Relaxed crystal structures

Mg3In2Ge3 (Pnma), relaxed in r2SCAN:
{"group": "Pnma", "cell": {"a": 13.189, "b": 4.244, "c": 12.968}, "sites": [["Mg", "4c", 0.0818, 0.25, 0.0634], ["Mg", "4c", 0.08, 0.25, 0.801], ["Mg", "4c", 0.4539, 0.25, 0.9124], ["In", "4c", 0.2386, 0.25, 0.2648], ["In", "4c", 0.2105, 0.25, 0.5573], ["Ge", "4c", 0.3678, 0.25, 0.427], ["Ge", "4c", 0.378, 0.25, 0.7193], ["Ge", "4c", 0.4093, 0.25, 0.1177]]}

Mg3In2Ge3 (Pnma), relaxed in PBEsol:
{"group": "Pnma", "cell": {"a": 13.102, "b": 4.264, "c": 12.718}, "sites": [["Mg", "4c", 0.0808, 0.25, 0.0651], ["Mg", "4c", 0.0858, 0.25, 0.8012], ["Mg", "4c", 0.4442, 0.25, 0.9185], ["In", "4c", 0.2352, 0.25, 0.266], ["In", "4c", 0.1997, 0.25, 0.5623], ["Ge", "4c", 0.3627, 0.25, 0.4333], ["Ge", "4c", 0.3808, 0.25, 0.7164], ["Ge", "4c", 0.4213, 0.25, 0.1335]]}

Ca3Tl2Ge3 (Pnma), relaxed in r2SCAN:
{"group": "Pnma", "cell": {"a": 11.784, "b": 4.549, "c": 15.29}, "sites": [["Ca", "4c", 0.1042, 0.25, 0.0602], ["Ca", "4c", 0.1245, 0.25, 0.7923], ["Ca", "4c", 0.3939, 0.25, 0.9332], ["Tl", "4c", 0.1597, 0.25, 0.291], ["Tl", "4c", 0.1824, 0.25, 0.5809], ["Ge", "4c", 0.323, 0.25, 0.4317], ["Ge", "4c", 0.3702, 0.25, 0.6942], ["Ge", "4c", 0.4328, 0.25, 0.1408]]}

Ca3In2Ge3 (Pnma), relaxed in r2SCAN:
{"group": "Pnma", "cell": {"a": 11.687, "b": 4.489, "c": 15.221}, "sites": [["Ca", "4c", 0.1027, 0.25, 0.0598], ["Ca", "4c", 0.1235, 0.25, 0.7937], ["Ca", "4c", 0.3933, 0.25, 0.9337], ["In", "4c", 0.1513, 0.25, 0.2896], ["In", "4c", 0.1832, 0.25, 0.5837], ["Ge", "4c", 0.3133, 0.25, 0.4311], ["Ge", "4c", 0.3676, 0.25, 0.694], ["Ge", "4c", 0.4326, 0.25, 0.1375]]}

Mg3Ga2Ge3 (Pnma), relaxed in r2SCAN:
{"group": "Pnma", "cell": {"a": 10.685, "b": 4.063, "c": 14.294}, "sites": [["Mg", "4c", 0.0875, 0.25, 0.0608], ["Mg", "4c", 0.1245, 0.25, 0.7977], ["Mg", "4c", 0.3892, 0.25, 0.9461], ["Ga", "4c", 0.1592, 0.25, 0.3024], ["Ga", "4c", 0.1884, 0.25, 0.5879], ["Ge", "4c", 0.3226, 0.25, 0.4371], ["Ge", "4c", 0.3689, 0.25, 0.7015], ["Ge", "4c", 0.4351, 0.25, 0.1382]]}

Ca3Ga2Ge3 (Pnma), relaxed in r2SCAN:
{"group": "Pnma", "cell": {"a": 11.37, "b": 4.314, "c": 14.7}, "sites": [["Ca", "4c", 0.1075, 0.25, 0.0647], ["Ca", "4c", 0.1262, 0.25, 0.797], ["Ca", "4c", 0.3952, 0.25, 0.9349], ["Ga", "4c", 0.1444, 0.25, 0.2952], ["Ga", "4c", 0.1834, 0.25, 0.5896], ["Ge", "4c", 0.3026, 0.25, 0.4362], ["Ge", "4c", 0.3622, 0.25, 0.7021], ["Ge", "4c", 0.4269, 0.25, 0.1427]]}

Mg3Al2Ge3 (Pnma), relaxed in r2SCAN:
{"group": "Pnma", "cell": {"a": 10.572, "b": 4.124, "c": 14.254}, "sites": [["Mg", "4c", 0.0867, 0.25, 0.0608], ["Mg", "4c", 0.1245, 0.25, 0.7982], ["Mg", "4c", 0.3885, 0.25, 0.9416], ["Al", "4c", 0.1533, 0.25, 0.2954], ["Al", "4c", 0.1868, 0.25, 0.586], ["Ge", "4c", 0.3183, 0.25, 0.4335], ["Ge", "4c", 0.3677, 0.25, 0.6987], ["Ge", "4c", 0.4364, 0.25, 0.1316]]}
